Relaxed structures: I-42d AgAlSe2(101) on F-43m ZnTe(110)

2 cells of AgAlSe2(101) on 3 of ZnTe(110), with [010] along [001]; the film is strained by +4.0% and +1.8% in the plane and −2.8% along its normal. The learned potential PET-MAD placed the film on the substrate, for up to three pairs of terminations. DFT then relaxed up to 6 Å on each side of the interface, with the rest of the substrate held and the rest of the film rigid, and the same atoms of each slab alone.

The interface (16 Ag, 16 Al, 32 Se, 27 Te and 27 Zn atoms), relaxed in r2SCAN+rVV10:
118
Lattice="0 6.0853 0 -12.909 0 0 0 0 51.2" pbc="T T F"
Te -10.761 4.4 6.526
Te -6.458 4.4 6.526
Te -2.155 4.4 6.526
Zn -8.611 5.62 7.254
Zn -4.308 5.62 7.254
Zn -0.005 5.62 7.254
Zn -10.759 3.059 8.787
Zn -6.456 3.059 8.787
Zn -2.153 3.059 8.787
Te -8.609 1.528 8.892
Te -4.306 1.528 8.892
Te -0.003 1.528 8.892
Te -10.757 4.547 10.995
Te -6.454 4.547 10.995
Te -2.151 4.547 10.995
Zn -8.605 6.075 11.039
Zn -4.302 6.075 11.039
Zn 0.001 6.075 11.039
Te -8.606 1.521 13.161
Te -4.303 1.521 13.161
Te 0 1.521 13.161
Zn -10.758 3.043 13.161
Zn -6.455 3.043 13.161
Zn -2.151 3.043 13.161
Zn -8.606 0 15.313
Zn -4.303 0 15.313
Zn 0 0 15.313
Te -10.758 4.564 15.313
Te -6.455 4.564 15.313
Te -2.151 4.564 15.313
Te -8.606 1.521 17.464
Te -4.303 1.521 17.464
Te 0 1.521 17.464
Zn -10.758 3.043 17.464
Zn -6.455 3.043 17.464
Zn -2.151 3.043 17.464
Zn -8.604 0.013 19.623
Zn -0.002 0.007 19.618
Te -10.756 4.558 19.636
Te -6.481 4.558 19.627
Te -2.13 4.584 19.578
Zn -4.308 6.052 19.583
Te -4.25 1.696 21.561
Zn -10.805 2.902 21.677
Te -8.612 1.457 21.837
Te -0.045 1.455 21.809
Zn -6.453 3.06 21.822
Zn -2.101 3.2 21.809
Zn -4.049 0.329 23.706
Te -6.28 4.9 23.787
Zn -8.766 5.829 23.883
Zn -0.039 5.903 23.91
Te -10.896 4.113 24
Te -2.205 4.6 23.993
Se -4.1 2.144 25.542
Se -9.255 0.771 26.005
Al -11.157 2.262 26.065
Se -0.252 0.843 26.227
Al -5.325 4.135 26.151
Se -7.293 3.33 27.104
Al -2.56 1.345 27.153
Al -8.972 4.939 27.513
Se -4.097 5.586 27.739
Se -10.93 3.591 27.993
Ag -0.264 5.028 28.25
Ag -5.993 1.232 28.526
Se -1.833 2.748 29.011
Se -8.304 0.122 29.388
Ag -10.42 1.644 29.793
Ag -3.684 4.344 30.091
Se -12.415 0.084 30.599
Se -5.961 3.127 30.599
Al -1.352 1.577 31.09
Al -7.806 4.62 31.09
Se -3.34 0.337 31.707
Se -9.795 3.38 31.707
Al -5.33 1.578 32.325
Al -11.785 4.62 32.325
Se -7.181 0.091 32.813
Se -0.727 3.133 32.813
Ag -9.313 1.523 33.573
Ag -2.858 4.566 33.573
Se -4.846 2.91 34.255
Se -11.301 5.953 34.255
Ag -0.378 1.529 34.928
Ag -6.832 4.571 34.928
Se -2.5 0.084 35.691
Se -8.955 3.127 35.691
Al -4.346 1.577 36.183
Al -10.8 4.62 36.183
Se -6.334 0.337 36.8
Se -12.789 3.38 36.8
Al -8.324 1.578 37.417
Al -1.87 4.62 37.417
Se -10.175 0.091 37.906
Se -3.721 3.133 37.906
Ag -12.307 1.523 38.665
Ag -5.852 4.566 38.665
Se -7.84 2.91 39.348
Se -1.386 5.953 39.348
Ag -3.372 1.529 40.021
Ag -9.826 4.571 40.021
Se -5.446 0.077 40.767
Se -11.9 3.12 40.767
Al -7.258 1.592 41.266
Al -0.804 4.635 41.266
Se -9.258 0.359 41.863
Se -2.803 3.402 41.863
Al -11.199 1.665 42.591
Al -4.745 4.707 42.591
Se -0.269 0.226 42.933
Se -6.724 3.269 42.933
Ag -2.8 1.217 43.27
Ag -9.255 4.259 43.27
Ag -5.582 1.408 44.104
Ag -12.037 4.45 44.104
Se -10.59 2.545 44.68
Se -4.135 5.588 44.68

The strained slab of I-42d AgAlSe2(101) alone (16 Ag, 16 Al and 32 Se atoms), relaxed in r2SCAN+rVV10:
64
Lattice="0 6.0853 0 -12.909 0 0 0 0 33.6" pbc="T T F"
Se -9.608 0.127 7.252
Se -3.154 3.169 7.252
Se -0.557 0.326 8.087
Se -7.012 3.368 8.088
Al -11.302 1.21 8.383
Al -4.846 4.255 8.384
Al -2.428 1.629 8.877
Al -8.882 4.67 8.876
Se -4.393 0.213 9.457
Se -10.849 3.255 9.456
Ag -6.561 1.687 10.091
Ag -0.106 4.732 10.089
Se -1.903 2.912 10.853
Se -8.358 5.953 10.852
Ag -10.334 1.562 11.443
Ag -3.879 4.604 11.444
Se -12.411 0.093 12.267
Se -5.956 3.135 12.267
Al -1.347 1.586 12.759
Al -7.802 4.629 12.759
Se -3.336 0.346 13.376
Se -9.79 3.388 13.376
Al -5.326 1.586 13.993
Al -11.78 4.629 13.993
Se -7.177 0.099 14.482
Se -0.723 3.142 14.482
Ag -9.308 1.532 15.241
Ag -2.854 4.574 15.241
Se -4.842 2.919 15.924
Se -11.296 5.961 15.924
Ag -0.373 1.537 16.596
Ag -6.828 4.58 16.596
Se -2.495 0.093 17.36
Se -8.95 3.135 17.36
Al -4.341 1.586 17.851
Al -10.796 4.629 17.851
Se -6.33 0.346 18.468
Se -12.784 3.388 18.468
Al -8.32 1.586 19.086
Al -1.865 4.629 19.086
Se -10.171 0.099 19.574
Se -3.717 3.142 19.574
Ag -12.302 1.532 20.334
Ag -5.848 4.574 20.334
Se -7.836 2.919 21.017
Se -1.381 5.961 21.017
Ag -3.367 1.537 21.689
Ag -9.822 4.58 21.689
Se -5.441 0.085 22.436
Se -11.896 3.128 22.436
Al -7.254 1.601 22.934
Al -0.799 4.644 22.934
Se -9.253 0.368 23.531
Se -2.798 3.41 23.531
Al -11.194 1.673 24.259
Al -4.74 4.716 24.259
Se -0.265 0.234 24.602
Se -6.719 3.277 24.602
Ag -2.796 1.225 24.939
Ag -9.25 4.268 24.939
Ag -5.577 1.416 25.773
Ag -12.032 4.459 25.773
Se -10.585 2.554 26.348
Se -4.131 5.596 26.348

The interface (16 Ag, 16 Al, 32 Se, 27 Te and 27 Zn atoms), relaxed in r2SCAN+rVV10:
118
Lattice="0 6.0853 0 -12.909 0 0 0 0 51.84" pbc="T T F"
Te -10.761 4.4 6.675
Te -6.458 4.4 6.675
Te -2.155 4.4 6.675
Zn -8.611 5.62 7.403
Zn -4.308 5.62 7.403
Zn -0.005 5.62 7.403
Zn -10.759 3.059 8.936
Zn -6.456 3.059 8.936
Zn -2.153 3.059 8.936
Te -8.609 1.528 9.04
Te -4.306 1.528 9.04
Te -0.003 1.528 9.04
Te -10.757 4.547 11.144
Te -6.454 4.547 11.144
Te -2.151 4.547 11.144
Zn -8.605 6.075 11.187
Zn -4.302 6.075 11.187
Zn 0.001 6.075 11.187
Te -8.606 1.521 13.31
Te -4.303 1.521 13.31
Te 0 1.521 13.31
Zn -10.758 3.043 13.31
Zn -6.455 3.043 13.31
Zn -2.151 3.043 13.31
Zn -8.606 0 15.461
Zn -4.303 0 15.461
Zn 0 0 15.461
Te -10.758 4.564 15.461
Te -6.455 4.564 15.461
Te -2.151 4.564 15.461
Te -8.606 1.521 17.613
Te -4.303 1.521 17.613
Te 0 1.521 17.613
Zn -10.758 3.043 17.613
Zn -6.455 3.043 17.613
Zn -2.151 3.043 17.613
Te -2.17 4.608 19.692
Zn -12.855 6.032 19.702
Zn -8.573 0.029 19.8
Zn -4.348 0.037 19.809
Te -6.443 4.55 19.779
Te -10.71 4.555 19.778
Zn -2.215 2.882 21.63
Te -12.864 1.563 21.778
Te -8.567 1.611 21.936
Zn -10.697 3.117 22.006
Zn -6.406 3.122 22.012
Te -4.32 1.42 22.07
Zn -0.034 5.741 23.462
Te -2.027 4.189 23.84
Te -10.728 4.714 24.133
Te -6.467 4.685 24.13
Zn -8.607 0.24 24.17
Zn -4.099 5.734 24.185
Ag -1.887 2.278 25.747
Se -9.448 1.82 26.008
Ag -7.897 3.783 26.29
Se -3.153 0.151 26.469
Ag -11.159 4.117 26.802
Ag -5.144 1.121 27.772
Se -0.564 3.154 27.849
Se -7.239 5.756 27.883
Al -9.053 1.198 28.234
Al -2.461 4.693 28.192
Se -11.079 0.012 28.797
Se -4.437 3.357 28.805
Al -0.033 1.417 29.48
Al -6.495 4.314 29.6
Se -8.353 2.79 29.958
Se -1.867 6.057 30.067
Ag -4.013 1.452 30.634
Ag -10.383 4.385 30.707
Se -12.317 2.678 31.423
Se -5.863 5.721 31.423
Ag -7.849 1.297 32.095
Ag -1.395 4.339 32.095
Se -3.517 2.895 32.858
Se -9.971 5.938 32.858
Al -11.817 1.345 33.35
Al -5.362 4.388 33.35
Se -0.897 0.105 33.967
Se -7.351 3.148 33.967
Al -2.887 1.346 34.584
Al -9.341 4.388 34.584
Se -11.192 2.901 35.073
Se -4.738 5.944 35.073
Ag -6.869 1.291 35.833
Ag -0.415 4.334 35.833
Se -2.402 2.678 36.515
Se -8.857 5.721 36.515
Ag -10.843 1.297 37.188
Ag -4.389 4.339 37.188
Se -6.511 2.895 37.951
Se -0.056 5.938 37.951
Al -1.902 1.345 38.443
Al -8.357 4.388 38.443
Se -3.891 0.105 39.06
Se -10.345 3.148 39.06
Al -5.88 1.346 39.677
Al -12.335 4.388 39.677
Se -1.277 2.901 40.166
Se -7.732 5.944 40.166
Ag -9.805 1.33 40.999
Ag -3.35 4.373 40.999
Se -5.325 2.672 41.583
Se -11.78 5.715 41.583
Ag -0.668 1.447 42.339
Ag -7.122 4.49 42.339
Se -9.293 3.024 42.985
Se -2.839 6.067 42.985
Al -4.809 1.391 43.562
Al -11.263 4.433 43.562
Al -8.844 0.976 44.05
Al -2.389 4.019 44.05
Se -6.679 0.086 44.346
Se -0.225 3.129 44.346
Se -4.088 2.94 45.181
Se -10.543 5.983 45.181

The strained slab of I-42d AgAlSe2(101) alone (16 Ag, 16 Al and 32 Se atoms), relaxed in r2SCAN+rVV10:
64
Lattice="0 6.0853 0 -12.909 0 0 0 0 33.6" pbc="T T F"
Se -9.587 2.348 7.252
Se -3.131 5.39 7.253
Ag -1.696 1.215 7.834
Ag -8.151 4.257 7.835
Ag -4.484 1.005 8.655
Ag -10.94 4.048 8.656
Se -7.012 0.031 9.016
Se -0.56 3.074 9.015
Al -8.988 1.475 9.348
Al -2.535 4.517 9.348
Se -10.945 0.167 10.04
Se -4.49 3.207 10.039
Al -0.032 1.388 10.674
Al -6.483 4.43 10.675
Se -8.299 2.922 11.183
Se -1.844 5.964 11.183
Ag -3.944 1.361 11.872
Ag -10.398 4.404 11.872
Se -12.307 2.684 12.59
Se -5.852 5.727 12.59
Ag -7.838 1.303 13.262
Ag -1.384 4.345 13.262
Se -3.506 2.901 14.026
Se -9.961 5.943 14.026
Al -11.806 1.351 14.518
Al -5.352 4.394 14.518
Se -0.886 0.111 15.135
Se -7.34 3.154 15.135
Al -2.876 1.352 15.752
Al -9.33 4.394 15.752
Se -11.181 2.907 16.241
Se -4.727 5.95 16.241
Ag -6.858 1.297 17
Ag -0.404 4.34 17
Se -2.392 2.684 17.683
Se -8.846 5.727 17.683
Ag -10.832 1.303 18.355
Ag -4.378 4.345 18.355
Se -6.5 2.901 19.119
Se -0.046 5.943 19.119
Al -1.891 1.351 19.61
Al -8.346 4.394 19.61
Se -3.88 0.111 20.227
Se -10.334 3.154 20.227
Al -5.87 1.352 20.844
Al -12.324 4.394 20.844
Se -1.266 2.907 21.333
Se -7.721 5.95 21.333
Ag -9.794 1.336 22.166
Ag -3.34 4.378 22.166
Se -5.314 2.678 22.75
Se -11.769 5.721 22.75
Ag -0.657 1.453 23.506
Ag -7.112 4.496 23.506
Se -9.283 3.03 24.152
Se -2.828 6.073 24.152
Al -4.798 1.397 24.729
Al -11.253 4.439 24.729
Al -8.833 0.982 25.217
Al -2.378 4.024 25.217
Se -6.669 0.092 25.513
Se -0.214 3.135 25.513
Se -4.077 2.946 26.348
Se -10.532 5.989 26.348
